Relaxed structures: R-3m PtCoO2(01-12) on Im-3m W(110)

4 cells of PtCoO2(01-12) on 10 of W(110), with [2-201] along [3-31]; the film is strained by +1.7% and +0.0% in the plane and −0.6% along its normal. The learned potential PET-MAD placed the film on the substrate, for up to three pairs of terminations. DFT then relaxed up to 6 Å on each side of the interface, with the rest of the substrate held and the rest of the film rigid, and the same atoms of each slab alone.

The interface (20 Co, 40 O, 20 Pt and 60 W atoms), relaxed in r2SCAN+rVV10:
140
Lattice="-4.5594 5.1584 0 -9.1188 -5.1584 0 0 0 38.4" pbc="T T F"
W -8.206 -3.866 7.621
W -11.854 -1.287 7.621
W -9.118 -1.287 7.621
W -6.382 -1.287 7.621
W -3.647 -1.287 7.621
W -10.03 1.292 7.621
W -7.294 1.292 7.621
W -4.559 1.292 7.621
W -1.823 1.292 7.621
W -5.47 3.871 7.621
W -9.118 -5.157 9.772
W -10.03 -2.578 9.772
W -7.294 -2.578 9.772
W -4.558 -2.578 9.772
W -10.941 0.001 9.772
W -8.206 0.001 9.772
W -5.47 0.001 9.772
W -2.734 0.001 9.772
W -6.382 2.58 9.772
W -3.646 2.58 9.772
W -8.207 -3.869 12
W -11.854 -1.29 12
W -9.119 -1.29 12
W -6.383 -1.29 12
W -3.647 -1.29 12
W -10.031 1.29 12
W -7.295 1.29 12
W -4.559 1.29 12
W -1.824 1.29 12
W -5.471 3.869 12
W -9.122 -5.15 14.241
W -10.028 -2.576 14.233
W -7.298 -2.571 14.237
W -4.563 -2.574 14.234
W -10.948 0.008 14.235
W -8.209 0.004 14.232
W -5.465 0.004 14.226
W -2.729 0.001 14.236
W -6.383 2.584 14.229
W -3.642 2.584 14.231
W -7.294 1.284 16.447
W -4.558 1.288 16.449
W -8.228 -3.854 16.483
W -11.856 -1.286 16.453
W -9.146 -1.281 16.469
W -6.4 -1.285 16.467
W -3.642 -1.283 16.478
W -10.037 1.303 16.477
W -1.835 1.301 16.486
W -5.462 3.868 16.468
W -9.155 -5.079 18.634
W -6.443 2.601 18.633
W -10.059 -2.498 18.745
W -7.291 -2.444 18.667
W -11 0.007 18.667
W -8.267 0.039 18.681
W -5.428 0.015 18.653
W -2.706 0.036 18.689
W -9.075 2.587 18.662
W -3.634 2.556 18.693
O -12.321 0.238 20.404
O -4.337 2.904 20.548
O -6.695 -2.28 20.592
O -5.55 0.356 20.617
Co -11.782 -1.489 20.958
Co -5.059 -1.42 20.967
Co -10.69 1.133 20.974
Co -3.868 1.131 20.974
Pt -7.34 1.205 21.019
Pt -6.154 3.766 21.031
Pt -9.573 -4.017 21.07
Pt -8.46 -1.441 21.056
O -10.213 -0.611 21.542
O -3.402 -0.621 21.514
O -9.111 1.996 21.516
O -2.235 1.932 21.561
O -12.318 -1.231 22.865
O -5.49 -1.224 22.903
O -11.189 1.344 22.881
O -4.344 1.353 22.886
Pt -8.393 -3.008 23.402
Co -10.684 -0.415 23.37
Pt -7.262 -0.415 23.39
Co -3.848 -0.414 23.366
Co -9.551 2.171 23.368
Pt -6.117 2.166 23.39
Co -2.703 2.16 23.374
Pt -4.967 4.733 23.397
O -10.177 -2.185 23.878
O -9.044 0.401 23.872
O -2.197 0.391 23.877
O -7.904 2.978 23.873
O -5.429 -2.799 25.196
O -11.129 -0.219 25.196
O -4.288 -0.218 25.195
O -3.15 2.362 25.198
Pt -8.346 -4.565 25.7
Co -10.624 -1.986 25.701
Pt -7.207 -1.986 25.7
Co -3.785 -1.986 25.701
Co -9.484 0.593 25.701
Pt -6.067 0.593 25.7
Co -2.645 0.593 25.701
Pt -4.927 3.172 25.7
O -10.13 -3.75 26.205
O -8.99 -1.171 26.205
O -2.151 -1.171 26.205
O -7.85 1.408 26.205
O -11.072 -1.787 27.517
O -4.233 -1.787 27.517
O -9.932 0.793 27.517
O -3.093 0.793 27.517
Pt -7.158 -3.551 27.988
Co -9.441 -0.969 28.036
Pt -6.018 -0.972 27.988
Co -2.602 -0.969 28.036
Co -8.301 1.61 28.036
Pt -4.878 1.607 27.988
Co -1.462 1.61 28.036
Pt -3.738 4.186 27.988
O -8.944 -2.733 28.512
O -7.804 -0.154 28.512
O -0.965 -0.154 28.512
O -6.664 2.425 28.512
O -9.864 -0.779 29.895
O -3.025 -0.779 29.895
O -8.724 1.8 29.895
O -1.885 1.8 29.895
Co -9.28 -2.584 30.318
Pt -5.98 -2.527 30.276
Co -8.14 -0.005 30.318
Co -1.301 -0.005 30.318
Pt -11.679 0.052 30.276
Pt -4.84 0.052 30.276
Co -7.001 2.575 30.318
Pt -3.7 2.632 30.276
O -8.848 -4.319 30.801
O -7.708 -1.74 30.801
O -6.568 0.839 30.801
O -5.428 3.418 30.801

The strained slab of R-3m PtCoO2(01-12) alone (20 Co, 40 O and 20 Pt atoms), relaxed in r2SCAN+rVV10:
80
Lattice="-4.5594 5.1584 0 -9.1188 -5.1584 0 0 0 24" pbc="T T F"
O -6.712 -2.217 6.884
O -12.411 0.362 6.884
O -5.572 0.362 6.884
O -4.432 2.942 6.884
Pt -9.581 -4.008 7.415
Co -11.985 -1.37 7.375
Pt -8.441 -1.429 7.415
Co -5.146 -1.37 7.375
Pt -7.302 1.15 7.415
Co -10.846 1.209 7.375
Co -4.006 1.209 7.375
Pt -6.162 3.729 7.415
O -10.266 -0.593 7.812
O -3.427 -0.593 7.812
O -9.126 1.986 7.812
O -2.287 1.986 7.812
O -12.327 -1.22 9.188
O -5.488 -1.22 9.188
O -11.187 1.359 9.188
O -4.348 1.359 9.188
Pt -8.399 -2.99 9.699
Co -10.679 -0.41 9.654
Pt -7.259 -0.411 9.699
Co -3.84 -0.41 9.654
Co -9.539 2.169 9.654
Pt -6.119 2.168 9.699
Co -2.7 2.169 9.654
Pt -4.979 4.748 9.699
O -10.176 -2.177 10.175
O -9.036 0.402 10.175
O -2.197 0.402 10.175
O -7.896 2.981 10.175
O -5.427 -2.791 11.497
O -11.126 -0.212 11.497
O -4.287 -0.212 11.497
O -3.147 2.367 11.497
Pt -8.345 -4.558 11.999
Co -10.623 -1.979 12
Pt -7.206 -1.979 11.999
Co -3.784 -1.979 12
Co -9.483 0.601 12
Pt -6.066 0.601 11.999
Co -2.644 0.601 12
Pt -4.926 3.18 11.999
O -10.129 -3.742 12.504
O -8.989 -1.163 12.504
O -2.15 -1.163 12.504
O -7.849 1.416 12.504
O -11.071 -1.779 13.816
O -4.232 -1.779 13.816
O -9.931 0.8 13.816
O -3.092 0.8 13.816
Pt -7.157 -3.544 14.287
Co -9.44 -0.962 14.335
Pt -6.017 -0.965 14.287
Co -2.601 -0.961 14.335
Co -8.3 1.618 14.335
Pt -4.877 1.615 14.287
Co -1.461 1.618 14.335
Pt -3.738 4.194 14.287
O -8.943 -2.725 14.812
O -7.803 -0.146 14.812
O -0.964 -0.146 14.812
O -6.663 2.433 14.812
O -9.863 -0.772 16.194
O -3.024 -0.772 16.194
O -8.723 1.808 16.194
O -1.884 1.808 16.194
Co -9.279 -2.576 16.617
Pt -5.979 -2.519 16.575
Co -8.14 0.003 16.617
Co -1.3 0.003 16.617
Pt -11.678 0.06 16.575
Pt -4.839 0.06 16.575
Co -7 2.582 16.617
Pt -3.7 2.639 16.575
O -8.847 -4.312 17.1
O -7.707 -1.733 17.1
O -6.567 0.846 17.1
O -5.427 3.426 17.1
